Relaxed point defects in HfMo3O8 (P3m1)

Each is one defect in a periodic cell, named by the atoms that it adds and removes. Nearby atoms may have rearranged, and its site needn't be the most stable one. Unless it was free, the lattice is the bulk crystal's, which may come from another functional.

One O vacancy (Hf6Mo18O47, charge +2), loosely relaxed in r2SCAN:
71
Lattice="0 0 9.7655 8.5529 4.938 0 0 9.876 0" pbc="T T T"
Mo 1.269 2.569 0.038
Mo 4.437 2.562 0.043
Mo 0.01 4.758 0.024
Mo 5.698 4.771 0.027
Mo 1.584 7.501 0.028
Mo 4.125 7.51 0.023
Mo 7.289 7.501 0.027
Mo 2.858 9.696 0.039
Mo 6.975 12.426 0.026
O 1.426 0.828 1.143
O 1.417 5.769 1.124
O 4.279 5.761 1.112
O 7.123 5.769 1.115
O 0.002 8.229 1.114
O 5.703 8.224 1.123
O 7.126 10.705 1.115
O 2.855 3.286 1.156
O 4.267 10.712 1.159
O 5.729 3.313 1.429
O 2.851 8.221 1.432
O 8.545 8.241 1.433
Hf 8.531 4.928 2.326
Hf 2.851 4.967 2.329
Hf 5.724 9.863 2.329
O 0.013 1.639 3.704
O 1.44 4.113 3.699
O 4.258 4.11 3.703
O 7.136 4.123 3.717
O 2.854 6.573 3.725
O 1.422 9.071 3.703
O 4.279 9.072 3.696
O 7.116 9.064 3.727
O 5.69 11.511 3.702
O 0.002 6.594 3.962
O 5.704 6.581 3.959
Mo 1.247 2.578 4.931
Mo 0.019 4.773 4.913
Mo 5.686 4.766 4.909
Mo 1.566 7.501 4.923
Mo 4.138 7.516 4.911
Mo 7.275 7.479 4.919
Mo 2.844 9.667 4.931
Mo 4.452 12.445 4.94
Mo 6.969 12.42 4.909
O 1.426 0.825 5.977
O 2.848 3.288 5.987
O 1.431 5.779 6.002
O 4.269 5.775 5.984
O 7.119 5.75 5.994
O 5.714 8.231 6
O 4.268 10.704 5.988
O 7.133 10.69 5.988
O 8.538 13.171 5.991
O 0.019 3.286 6.322
O 5.688 3.287 6.324
O 2.856 8.253 6.328
Hf 5.702 9.883 7.249
Hf 0.003 0.003 7.255
Hf 2.86 4.939 7.25
O 0.01 1.631 8.583
O 1.453 4.126 8.582
O 4.26 4.127 8.586
O 7.145 4.126 8.588
O 2.855 6.569 8.58
O 1.416 9.072 8.586
O 4.298 9.075 8.584
O 7.115 9.067 8.58
O 5.702 11.503 8.586
O 0.005 6.592 8.841
O 5.709 6.585 8.84
O 2.855 1.651 8.872

One Hf vacancy (Hf5Mo18O48, charge -4), loosely relaxed in r2SCAN:
71
Lattice="0 0 9.7655 8.5529 4.938 0 0 9.876 0" pbc="T T T"
Mo 1.273 2.503 0.044
Mo 0.005 4.731 0.015
Mo 5.757 4.787 0.041
Mo 7.283 7.436 0.047
Mo 1.53 7.525 0.047
Mo 4.1 7.513 0.015
Mo 2.804 9.725 0.045
Mo 4.457 12.447 0.018
Mo 7.026 12.466 0.041
O 7.039 5.811 1.04
O 0 8.134 1.035
O 1.495 10.738 1.021
O 2.876 3.302 1.126
O 1.421 5.732 1.127
O 4.248 5.776 1.116
O 5.674 8.242 1.125
O 4.297 10.716 1.128
O 7.127 10.667 1.116
O 0.001 3.248 1.435
O 2.814 8.251 1.436
O 5.742 13.189 1.434
Hf 2.856 4.938 2.337
Hf 5.707 9.878 2.336
O 1.442 4.137 3.695
O 4.255 4.118 3.697
O 2.864 6.56 3.699
O 4.305 9.055 3.695
O 7.115 9.073 3.699
O 5.694 11.5 3.697
O 0.003 1.673 3.761
O 1.452 9.04 3.762
O 7.108 13.978 3.76
O 0.001 6.582 3.973
O 5.701 6.585 3.973
O 2.855 11.523 3.972
Mo 1.247 2.559 4.9
Mo 5.72 4.738 4.902
Mo 0.006 4.761 4.938
Mo 1.594 7.518 4.905
Mo 4.126 7.499 4.937
Mo 7.31 7.495 4.903
Mo 2.842 9.674 4.901
Mo 4.431 12.432 4.94
Mo 6.963 12.459 4.901
O 1.447 0.835 6.038
O 2.879 3.303 6.022
O 1.419 5.735 6.027
O 4.251 5.779 6.017
O 7.106 5.774 6.043
O 0.001 8.205 6.042
O 5.676 8.237 6.025
O 4.3 10.718 6.024
O 7.13 10.667 6.016
O 0.002 3.291 6.326
O 5.703 3.292 6.326
O 2.852 8.23 6.327
Hf 0.004 9.877 7.218
Hf 2.855 4.94 7.254
Hf 5.707 9.876 7.254
O 0 1.628 8.54
O 7.144 4.124 8.533
O 1.411 9.061 8.54
O 1.448 4.113 8.581
O 4.267 4.132 8.583
O 2.843 6.567 8.585
O 4.287 9.073 8.582
O 7.11 9.054 8.585
O 5.713 11.504 8.583
O 0.002 6.556 8.805
O 5.679 6.597 8.804
O 2.876 11.535 8.811

One Mo vacancy (Hf6Mo17O48, charge -4), loosely relaxed in r2SCAN:
71
Lattice="0 0 9.7655 8.5529 4.938 0 0 9.876 0" pbc="T T T"
Mo 1.589 7.496 0.048
Mo 4.107 7.499 0.03
Mo 6.968 12.458 0.03
Mo 4.354 2.571 0.09
Mo 5.71 4.753 0.055
Mo 2.813 9.754 0.076
O 1.423 5.744 1.118
O 4.267 5.781 1.128
O 7.145 5.77 1.118
O 5.718 8.237 1.079
O 4.33 10.67 1.132
O 7.137 10.682 1.08
O 8.538 13.16 1.134
O 0.003 3.29 1.23
O 1.522 10.504 1.25
O 3.066 3.313 1.26
O 2.855 8.207 1.446
O 5.729 13.181 1.453
Hf 0.028 0.055 2.323
Hf 2.818 4.906 2.329
Hf 5.763 9.853 2.308
O 1.426 4.127 3.674
O 4.266 4.15 3.726
O 2.866 6.573 3.715
O 8.548 6.568 3.685
O 1.392 9.05 3.724
O 4.292 9.065 3.685
O 7.12 9.058 3.671
O 5.703 11.502 3.692
O 7.142 13.987 3.714
O 2.848 1.65 3.964
O 0 6.585 3.98
O 5.702 6.587 3.977
Mo 1.254 2.572 4.914
Mo 4.438 2.562 4.907
Mo 5.71 4.755 4.933
Mo 1.588 7.496 4.935
Mo 4.121 7.51 4.931
Mo 7.287 7.51 4.937
Mo 2.856 9.688 4.904
Mo 8.548 9.687 4.938
Mo 6.968 12.441 4.93
O 1.42 0.824 6.008
O 2.848 3.298 6.01
O 1.435 5.759 6.014
O 4.267 5.77 6.022
O 7.127 5.752 6.016
O 5.701 8.252 6.01
O 4.261 10.71 5.994
O 7.103 10.684 6
O 8.54 13.174 6.028
O 0.002 3.288 6.338
O 2.854 8.245 6.329
O 5.69 13.159 6.328
Hf 0.03 0.041 7.282
Hf 2.847 4.903 7.282
Hf 5.651 9.911 7.304
O 1.362 4.265 8.543
O 8.388 6.561 8.547
O 7.075 9.092 8.52
O 4.235 4.131 8.593
O 2.849 6.578 8.559
O 4.277 9.047 8.554
O 1.391 9.084 8.591
O 5.713 11.515 8.583
O 7.126 13.988 8.556
O 8.536 11.525 8.848
O 5.697 6.602 8.855
O 2.978 11.458 8.884
Mo 0.057 4.714 9.688
Mo 7.352 7.48 9.702

One Mo vacancy (Hf6Mo17O48, charge -2), loosely relaxed in r2SCAN:
71
Lattice="0 0 9.7655 8.5529 4.938 0 0 9.876 0" pbc="T T T"
Mo 1.597 7.509 0.049
Mo 4.104 7.5 0.03
Mo 6.964 12.453 0.032
Mo 4.339 2.573 0.094
Mo 5.702 4.748 0.051
Mo 2.796 9.774 0.086
O 1.411 5.746 1.111
O 4.262 5.776 1.121
O 7.139 5.788 1.111
O 5.716 8.212 1.087
O 4.326 10.671 1.13
O 7.148 10.698 1.086
O 8.54 13.17 1.127
O 8.477 8.279 1.211
O 3.055 3.297 1.273
O 1.523 10.519 1.263
O 2.854 8.213 1.448
O 5.723 3.307 1.451
Hf 0.018 0.04 2.315
Hf 2.826 4.906 2.316
Hf 5.768 9.844 2.277
O 1.424 4.126 3.706
O 4.267 4.15 3.728
O 2.872 6.565 3.723
O 8.546 6.582 3.711
O 1.395 9.047 3.728
O 4.304 9.069 3.695
O 7.124 9.056 3.711
O 5.702 11.494 3.698
O 7.155 13.987 3.719
O 2.842 1.652 3.961
O 0.002 6.574 3.978
O 5.711 6.588 3.977
Mo 1.265 2.565 4.921
Mo 4.435 2.562 4.898
Mo 5.72 4.752 4.92
Mo 1.594 7.488 4.924
Mo 4.13 7.516 4.919
Mo 7.28 7.503 4.945
Mo 2.853 9.693 4.896
Mo 8.55 9.696 4.943
Mo 6.965 12.424 4.919
O 1.415 0.822 5.998
O 2.846 3.296 6.005
O 1.434 5.757 6.016
O 4.284 5.774 6.019
O 7.132 5.756 6.017
O 5.71 8.25 6.02
O 4.248 10.718 6.001
O 7.108 10.681 6.01
O 8.547 13.151 6.025
O 0.005 3.289 6.338
O 2.858 8.245 6.314
O 5.693 13.156 6.314
Hf 2.896 4.929 7.253
Hf 0.027 9.85 7.254
Hf 5.621 9.927 7.299
O 4.231 4.122 8.593
O 7.128 4.116 8.559
O 1.371 4.269 8.552
O 2.846 6.58 8.561
O 8.386 6.556 8.556
O 1.4 9.094 8.587
O 4.292 9.05 8.583
O 7.073 9.091 8.592
O 5.712 11.509 8.595
O 5.692 6.605 8.842
O 8.537 11.526 8.842
O 2.96 11.465 8.887
Mo 0.095 4.74 9.658
Mo 7.348 7.436 9.663

One Mo vacancy (Hf6Mo17O48, charge -1, atomic moments summing to 0.9 μB), loosely relaxed in r2SCAN:
71
Lattice="0 0 9.7655 8.5529 4.938 0 0 9.876 0" pbc="T T T"
Mo 5.71 4.745 0.04
Mo 1.6 7.503 0.038
Mo 4.127 7.487 0.027
Mo 6.98 12.442 0.028
Mo 4.302 2.58 0.112
Mo 2.765 9.806 0.106
O 1.42 5.759 1.106
O 4.271 5.775 1.112
O 7.132 5.773 1.104
O 5.714 8.21 1.085
O 4.315 10.676 1.123
O 7.149 10.699 1.081
O 8.546 13.174 1.108
O 8.484 8.272 1.21
O 3.045 3.309 1.266
O 1.509 10.528 1.26
O 2.888 8.231 1.432
O 5.72 13.145 1.438
Hf 2.822 4.931 2.338
Hf 8.547 4.973 2.34
Hf 5.769 9.841 2.284
O 1.425 4.13 3.703
O 4.265 4.149 3.721
O 2.873 6.572 3.716
O 8.543 6.58 3.707
O 1.393 9.05 3.72
O 4.305 9.073 3.694
O 7.121 9.059 3.711
O 5.699 11.491 3.698
O 7.151 13.982 3.711
O 2.839 1.652 3.963
O 0.001 6.576 3.983
O 5.709 6.589 3.983
Mo 1.26 2.57 4.919
Mo 4.436 2.562 4.899
Mo 5.716 4.748 4.919
Mo 1.596 7.494 4.924
Mo 4.128 7.523 4.921
Mo 7.28 7.507 4.947
Mo 2.854 9.69 4.896
Mo 8.548 9.695 4.944
Mo 6.958 12.423 4.92
O 1.415 0.826 5.996
O 2.844 3.294 6.004
O 1.434 5.76 6.015
O 4.285 5.775 6.014
O 7.132 5.755 6.014
O 5.707 8.251 6.028
O 4.245 10.717 6.007
O 7.106 10.682 6.018
O 8.546 13.15 6.022
O 0.005 3.29 6.341
O 2.857 8.248 6.32
O 5.689 13.156 6.318
Hf 2.893 4.931 7.233
Hf 0.026 9.848 7.232
Hf 5.622 9.925 7.292
O 4.231 4.124 8.604
O 7.132 4.119 8.566
O 1.377 4.27 8.558
O 2.852 6.576 8.567
O 8.392 6.552 8.559
O 4.297 9.042 8.618
O 1.399 9.094 8.597
O 7.076 9.088 8.597
O 5.72 11.514 8.617
O 5.693 6.596 8.837
O 8.542 11.528 8.845
O 2.987 11.446 8.868
Mo 0.098 4.73 9.659
Mo 7.357 7.434 9.658

One interstitial O atom (Hf6Mo18O49, charge -2), loosely relaxed in r2SCAN:
73
Lattice="0 0 9.7655 8.5529 4.938 0 0 9.876 0" pbc="T T T"
Mo 1.264 2.549 0.021
Mo 1.589 7.48 0.025
Mo 4.129 7.495 0.046
Mo 7.282 7.492 0.049
Mo 4.438 12.36 0.044
Mo 6.969 12.364 0.045
Mo 0.011 4.744 0.098
Mo 5.707 4.706 0.055
Mo 2.849 9.686 0.094
O 5.707 10.84 0.344
O 1.296 0.817 1.059
O 2.842 3.289 1.108
O 1.552 5.755 1.072
O 4.294 5.752 1.135
O 7.106 5.755 1.146
O 0.008 8.225 1.113
O 5.703 8.229 1.158
O 3.834 10.675 1.438
O 7.571 10.663 1.444
O 0.027 3.231 1.454
O 2.828 8.172 1.451
O 5.7 13.102 1.458
Hf 5.705 10 2.218
Hf 2.874 4.923 2.341
Hf 8.54 14.8 2.341
O 1.441 4.137 3.691
O 4.272 4.133 3.685
O 7.136 4.133 3.679
O 2.863 6.575 3.705
O 8.545 6.574 3.707
O 1.413 9.076 3.697
O 4.306 9.092 3.695
O 7.099 9.093 3.701
O 5.703 11.52 3.706
O 5.704 6.619 3.948
O 2.84 1.673 3.976
O 0.01 6.608 3.977
Mo 1.251 2.574 4.915
Mo 4.436 2.576 4.915
Mo 5.707 4.789 4.888
Mo 1.599 7.504 4.918
Mo 4.144 7.545 4.911
Mo 7.264 7.544 4.916
Mo 2.864 9.716 4.904
Mo 8.549 9.712 4.905
Mo 6.971 12.457 4.911
O 1.402 0.836 6.001
O 2.848 3.307 6.002
O 1.441 5.777 6.01
O 4.273 5.77 5.982
O 7.122 5.773 5.993
O 0.002 8.247 6.001
O 5.701 8.275 6.012
O 4.269 10.714 6.004
O 7.128 10.711 5.995
O 5.703 3.366 6.275
O 2.866 8.259 6.309
O 8.54 8.26 6.313
Hf 2.879 4.93 7.262
Hf 8.534 4.931 7.261
Hf 5.707 10.025 7.332
O 5.694 11.817 8.189
O 1.447 4.128 8.577
O 4.253 4.112 8.586
O 2.879 6.586 8.557
O 8.526 6.586 8.554
O 1.401 9.061 8.585
O 4.293 9.081 8.624
O 7.112 9.086 8.632
O 7.145 13.988 8.58
O 0.002 6.55 8.855
O 5.703 6.572 8.864
O 2.848 11.488 8.85

One interstitial O atom (Hf6Mo18O49, charge -1, atomic moments summing to 0.9 μB), loosely relaxed in r2SCAN:
73
Lattice="0 0 9.7655 8.5529 4.938 0 0 9.876 0" pbc="T T T"
Mo 1.25 2.541 0.018
Mo 5.71 4.719 0.015
Mo 1.599 7.475 0.022
Mo 4.126 7.495 0.044
Mo 7.278 7.492 0.047
Mo 0.014 4.738 0.094
Mo 2.845 9.673 0.09
Mo 4.391 12.332 0.067
Mo 7.015 12.352 0.069
O 5.711 10.942 0.428
O 1.294 0.815 1.055
O 2.846 3.279 1.106
O 4.3 5.746 1.113
O 7.098 5.747 1.123
O 1.557 5.752 1.067
O 0.004 8.222 1.112
O 5.7 8.237 1.153
O 0.024 3.228 1.449
O 2.828 8.168 1.449
O 3.83 10.661 1.429
O 7.579 10.656 1.436
O 5.692 13.156 1.448
Hf 2.875 4.933 2.348
Hf 5.709 9.976 2.265
Hf 8.539 4.939 2.353
O 1.444 4.136 3.685
O 4.272 4.137 3.688
O 7.136 4.137 3.68
O 2.865 6.572 3.702
O 8.544 6.574 3.705
O 1.411 9.075 3.689
O 4.311 9.089 3.693
O 7.098 9.089 3.699
O 5.704 11.526 3.696
O 2.842 1.672 3.971
O 0.011 6.611 3.973
O 5.702 6.616 3.953
Mo 1.257 2.576 4.909
Mo 4.435 2.578 4.912
Mo 5.707 4.787 4.892
Mo 1.599 7.508 4.912
Mo 4.141 7.54 4.911
Mo 7.264 7.538 4.917
Mo 2.864 9.713 4.897
Mo 8.551 9.715 4.899
Mo 6.973 12.459 4.908
O 1.407 0.835 5.998
O 2.849 3.304 6.004
O 1.439 5.777 6.01
O 4.273 5.769 5.988
O 7.124 5.773 5.998
O 0.003 8.245 6
O 5.702 8.27 6.011
O 4.265 10.714 5.995
O 7.132 10.712 5.985
O 5.703 3.358 6.28
O 2.863 8.261 6.307
O 8.543 8.262 6.307
Hf 2.863 4.934 7.245
Hf 8.55 4.937 7.24
Hf 5.707 10.015 7.294
O 5.692 11.78 8.223
O 1.45 4.122 8.581
O 4.258 4.107 8.612
O 2.884 6.585 8.553
O 8.518 6.586 8.552
O 1.397 9.058 8.586
O 4.303 9.097 8.639
O 7.1 9.101 8.648
O 7.141 13.984 8.595
O 5.702 6.553 8.861
O 2.855 11.497 8.851
O 8.545 11.494 8.854

One interstitial Hf atom (Hf7Mo18O48, charge +4), loosely relaxed in r2SCAN:
73
Lattice="0 0 9.7655 8.5529 4.938 0 0 9.876 0" pbc="T T T"
Mo 4.438 2.583 0.001
Mo 0.04 4.768 0.016
Mo 5.662 4.767 0.011
Mo 1.553 7.475 0.02
Mo 4.145 7.484 0.013
Mo 7.284 7.519 0.004
Mo 6.964 12.459 0.001
O 1.439 5.777 1.126
O 4.253 5.777 1.114
O 7.046 5.819 1.116
O 0.006 8.261 1.097
O 5.688 8.265 1.096
O 7.197 10.751 1.11
O 2.848 3.204 1.181
O 1.402 10.645 1.162
O 4.289 10.652 1.172
O 2.849 8.374 1.347
O 0.003 3.302 1.416
O 5.693 3.305 1.414
Hf 8.269 4.915 2.343
Hf 5.979 9.852 2.348
Hf 2.855 4.923 2.362
Hf 2.845 10.227 2.491
O 0.028 1.596 3.721
O 1.451 4.104 3.724
O 4.253 4.104 3.728
O 2.85 6.59 3.711
O 7.161 9.025 3.714
O 1.482 9.132 3.683
O 4.215 9.137 3.679
O 5.674 11.476 3.721
O 7.093 13.962 3.71
O 0.007 6.579 3.957
O 5.693 6.581 3.957
O 2.852 11.519 3.993
Mo 0.037 4.756 4.926
Mo 5.671 4.756 4.929
Mo 1.554 7.494 4.923
Mo 4.145 7.494 4.918
Mo 7.29 7.465 4.922
Mo 6.965 12.408 4.92
Mo 1.25 2.571 4.969
Mo 4.454 12.445 4.974
Mo 2.856 9.678 5.19
O 5.706 8.246 5.949
O 2.849 3.273 6.034
O 1.423 5.781 5.996
O 4.264 5.777 5.982
O 7.085 5.766 5.999
O 7.159 10.7 5.985
O 8.545 13.184 5.954
O 1.408 10.682 6.086
O 4.283 10.688 6.102
O 8.536 8.233 6.338
O 5.719 13.171 6.339
O 2.85 8.089 6.373
Hf 8.461 4.936 7.224
Hf 2.85 4.955 7.222
Hf 5.798 9.872 7.223
O 4.308 8.974 8.445
O 1.389 8.972 8.453
O 0.003 1.607 8.606
O 1.455 4.115 8.574
O 4.245 4.112 8.573
O 7.115 4.139 8.581
O 2.851 6.522 8.615
O 7.136 9.079 8.589
O 5.699 11.482 8.605
O 2.847 1.645 8.815
O 0.006 6.591 8.825
O 5.69 6.592 8.823
Mo 2.85 9.63 9.482
Mo 1.258 2.589 9.764

One interstitial Hf atom (Hf7Mo18O48, charge +3, atomic moments summing to 0.9 μB), loosely relaxed in r2SCAN:
73
Lattice="0 0 9.7655 8.5529 4.938 0 0 9.876 0" pbc="T T T"
Mo 1.254 2.591 0.004
Mo 4.441 2.585 0.008
Mo 0.036 4.764 0.016
Mo 5.669 4.764 0.012
Mo 1.56 7.475 0.014
Mo 4.139 7.483 0.01
Mo 7.284 7.52 0.005
Mo 6.965 12.459 0.001
O 1.438 5.771 1.12
O 4.256 5.771 1.11
O 7.051 5.817 1.119
O 0.006 8.257 1.097
O 5.688 8.26 1.1
O 7.195 10.75 1.112
O 2.848 3.208 1.179
O 1.387 10.654 1.169
O 4.306 10.655 1.176
O 2.848 8.362 1.35
O 5.697 3.306 1.418
O 8.552 8.242 1.421
Hf 2.855 4.939 2.372
Hf 8.28 4.906 2.352
Hf 5.971 9.845 2.356
Hf 2.845 10.211 2.491
O 1.458 9.139 3.649
O 0.015 1.6 3.723
O 1.448 4.099 3.723
O 4.253 4.102 3.728
O 2.852 6.596 3.657
O 7.163 9.024 3.717
O 4.241 9.143 3.652
O 5.683 11.48 3.721
O 7.086 13.965 3.711
O 2.851 1.65 3.984
O 0.006 6.577 3.964
O 5.693 6.576 3.964
Mo 0.038 4.756 4.933
Mo 5.67 4.754 4.935
Mo 1.574 7.492 4.917
Mo 4.126 7.495 4.913
Mo 7.284 7.466 4.932
Mo 6.97 12.41 4.931
Mo 1.245 2.567 4.971
Mo 4.458 12.443 4.975
Mo 2.854 9.678 5.164
O 2.85 3.275 6.031
O 1.425 5.773 5.997
O 4.262 5.77 5.984
O 7.087 5.762 6.003
O 5.707 8.243 5.962
O 7.155 10.696 5.988
O 8.542 13.183 5.959
O 1.405 0.826 6.09
O 4.289 10.703 6.102
O 8.535 8.231 6.345
O 5.717 13.17 6.348
O 2.85 8.102 6.368
Hf 8.484 4.928 7.221
Hf 2.852 4.957 7.218
Hf 5.773 9.863 7.219
O 4.316 8.978 8.449
O 1.381 8.977 8.453
O 0.001 1.608 8.608
O 1.455 4.112 8.573
O 4.245 4.111 8.575
O 7.115 4.141 8.578
O 2.851 6.524 8.602
O 7.134 9.08 8.586
O 5.7 11.483 8.608
O 2.847 1.651 8.823
O 0.005 6.587 8.824
O 5.692 6.588 8.824
Mo 2.851 9.636 9.502

One interstitial Mo atom (Hf6Mo19O48, charge +4, atomic moments summing to 1.9 μB), loosely relaxed in r2SCAN:
73
Lattice="0 0 9.7655 8.5529 4.938 0 0 9.876 0" pbc="T T T"
Mo 1.272 2.592 0.011
Mo 4.427 2.587 0.013
Mo 0.029 4.78 0.015
Mo 5.672 4.779 0.012
Mo 1.542 7.481 0.021
Mo 4.156 7.488 0.016
Mo 7.287 7.523 0.009
Mo 6.963 12.461 0.004
O 2.848 3.27 1.14
O 1.434 5.794 1.12
O 4.257 5.794 1.11
O 7.063 5.815 1.115
O 0.012 8.265 1.095
O 5.684 8.271 1.094
O 7.179 10.748 1.108
O 1.453 10.671 1.188
O 4.239 10.679 1.2
O 0.005 3.318 1.414
O 5.693 3.319 1.411
O 2.848 8.302 1.377
Hf 8.33 4.936 2.35
Hf 2.854 4.933 2.361
Hf 5.926 9.873 2.355
Mo 2.845 10.006 2.521
O 0.01 1.607 3.709
O 1.446 4.112 3.708
O 4.256 4.112 3.711
O 2.85 6.595 3.738
O 7.152 9.033 3.708
O 1.404 9.091 3.706
O 4.292 9.097 3.701
O 5.69 11.486 3.708
O 7.099 13.974 3.703
O 2.851 11.47 3.905
O 0.012 6.581 3.965
O 5.688 6.584 3.969
Mo 1.262 2.554 4.929
Mo 5.675 4.75 4.919
Mo 0.03 4.75 4.919
Mo 1.534 7.484 4.949
Mo 4.163 7.485 4.945
Mo 7.296 7.469 4.919
Mo 4.443 12.43 4.932
Mo 6.962 12.413 4.915
Mo 2.856 9.684 5.133
O 2.849 3.27 5.998
O 1.425 5.773 5.999
O 4.261 5.769 5.986
O 7.091 5.763 5.998
O 5.707 8.244 5.963
O 7.153 10.696 5.983
O 8.543 13.18 5.972
O 1.413 10.684 6.059
O 4.277 10.691 6.074
O 0.008 3.284 6.32
O 5.694 13.16 6.32
O 2.848 8.087 6.37
Hf 2.852 4.934 7.229
Hf 8.48 4.953 7.233
Hf 5.779 9.887 7.231
O 1.399 9.004 8.482
O 4.297 9.006 8.475
O 0.01 1.611 8.618
O 1.449 4.121 8.575
O 4.25 4.119 8.575
O 7.116 4.141 8.578
O 2.85 6.537 8.612
O 7.134 9.08 8.584
O 5.692 11.488 8.613
O 2.849 1.646 8.809
O 0.009 6.61 8.818
O 5.689 6.61 8.82
Mo 2.848 9.67 9.558

One interstitial Mo atom (Hf6Mo19O48, charge +5, atomic moments summing to 0.9 μB), loosely relaxed in r2SCAN:
73
Lattice="0 0 9.7655 8.5529 4.938 0 0 9.876 0" pbc="T T T"
Mo 1.27 2.599 0.019
Mo 4.43 2.592 0.022
Mo 0.035 4.781 0.01
Mo 5.666 4.778 0.005
Mo 1.537 7.48 0.029
Mo 4.16 7.489 0.024
Mo 7.285 7.529 0
O 2.849 3.266 1.148
O 1.436 5.801 1.122
O 4.258 5.8 1.112
O 7.049 5.826 1.103
O 0.01 8.274 1.087
O 5.685 8.28 1.086
O 7.194 10.76 1.097
O 1.461 10.662 1.259
O 4.231 10.667 1.268
O 5.703 3.329 1.413
O 2.847 8.342 1.395
O 8.547 8.264 1.415
Hf 8.286 4.936 2.346
Hf 2.854 4.933 2.36
Hf 5.967 9.875 2.352
Mo 2.845 10.003 2.555
O 0.011 1.602 3.71
O 1.441 4.117 3.709
O 4.26 4.118 3.714
O 2.85 6.589 3.75
O 7.157 9.024 3.719
O 1.398 9.068 3.662
O 4.298 9.072 3.655
O 5.688 11.481 3.71
O 7.096 13.965 3.715
O 2.852 11.471 3.843
O 0.008 6.574 3.966
O 5.693 6.576 3.971
Mo 1.259 2.568 4.927
Mo 4.443 2.567 4.932
Mo 0.031 4.744 4.928
Mo 5.677 4.743 4.929
Mo 1.512 7.48 4.943
Mo 4.184 7.482 4.938
Mo 7.305 7.46 4.924
Mo 6.951 12.406 4.92
Mo 2.856 9.685 5.121
O 2.848 3.268 5.994
O 1.428 5.778 5.996
O 4.259 5.776 5.984
O 7.089 5.76 6.006
O 5.704 8.249 5.951
O 1.418 10.671 6.029
O 4.273 10.678 6.046
O 7.155 10.693 5.988
O 8.547 13.184 5.962
O 0.016 3.272 6.328
O 2.848 8.081 6.342
O 5.687 13.148 6.328
Hf 2.851 4.94 7.235
Hf 8.485 4.96 7.234
Hf 5.773 9.892 7.232
O 1.41 9.008 8.485
O 4.289 9.011 8.478
O 0.02 1.606 8.627
O 1.456 4.115 8.58
O 4.243 4.112 8.578
O 7.113 4.144 8.568
O 2.851 6.546 8.616
O 7.138 9.085 8.576
O 5.683 11.481 8.621
O 0.015 6.614 8.815
O 5.68 6.613 8.815
O 2.849 11.519 8.83
Mo 2.85 9.671 9.551
Mo 6.961 12.47 9.76

One interstitial Mo atom (Hf6Mo19O48, charge +3, atomic moments summing to 2.8 μB), loosely relaxed in r2SCAN:
73
Lattice="0 0 9.7655 8.5529 4.938 0 0 9.876 0" pbc="T T T"
Mo 1.265 2.592 0.01
Mo 4.432 2.585 0.014
Mo 0.028 4.766 0.017
Mo 5.678 4.767 0.015
Mo 1.558 7.48 0.005
Mo 4.14 7.487 0.002
Mo 7.287 7.521 0.014
Mo 6.964 12.461 0.008
O 2.848 3.267 1.136
O 1.433 5.783 1.113
O 4.259 5.782 1.102
O 7.068 5.808 1.12
O 0.013 8.258 1.098
O 5.683 8.262 1.099
O 7.177 10.741 1.11
O 1.441 10.675 1.174
O 4.253 10.679 1.182
O 0.005 3.31 1.423
O 5.692 3.311 1.42
O 2.847 8.286 1.374
Hf 2.854 4.942 2.357
Hf 8.343 4.926 2.351
Hf 5.912 9.865 2.354
Mo 2.846 10.017 2.522
O 0.005 1.609 3.712
O 1.445 4.112 3.704
O 4.256 4.113 3.708
O 7.099 4.102 3.7
O 2.851 6.595 3.7
O 7.15 9.037 3.708
O 1.401 9.099 3.707
O 4.295 9.102 3.705
O 5.694 11.489 3.708
O 2.851 11.487 3.932
O 0.011 6.583 3.97
O 5.687 6.582 3.971
Mo 1.251 2.564 4.932
Mo 0.03 4.754 4.92
Mo 5.679 4.751 4.921
Mo 1.563 7.48 4.945
Mo 4.135 7.484 4.941
Mo 7.285 7.475 4.923
Mo 4.453 12.438 4.935
Mo 6.967 12.419 4.921
Mo 2.855 9.7 5.132
O 2.849 3.27 5.998
O 1.428 5.766 6.001
O 4.258 5.762 5.985
O 7.092 5.764 5.999
O 5.705 8.241 5.976
O 7.151 10.699 5.986
O 8.544 13.181 5.977
O 1.407 0.826 6.062
O 4.286 10.705 6.075
O 5.701 3.29 6.327
O 8.551 8.227 6.324
O 2.849 8.119 6.373
Hf 2.853 4.928 7.225
Hf 8.49 4.944 7.229
Hf 5.767 9.879 7.229
O 1.386 9.015 8.49
O 4.313 9.017 8.486
O 0.005 1.611 8.614
O 1.448 4.119 8.57
O 4.252 4.118 8.573
O 7.118 4.139 8.576
O 2.851 6.539 8.585
O 7.132 9.075 8.582
O 5.697 11.488 8.611
O 2.848 1.651 8.81
O 0.002 6.595 8.824
O 5.694 6.596 8.825
Mo 2.851 9.663 9.578
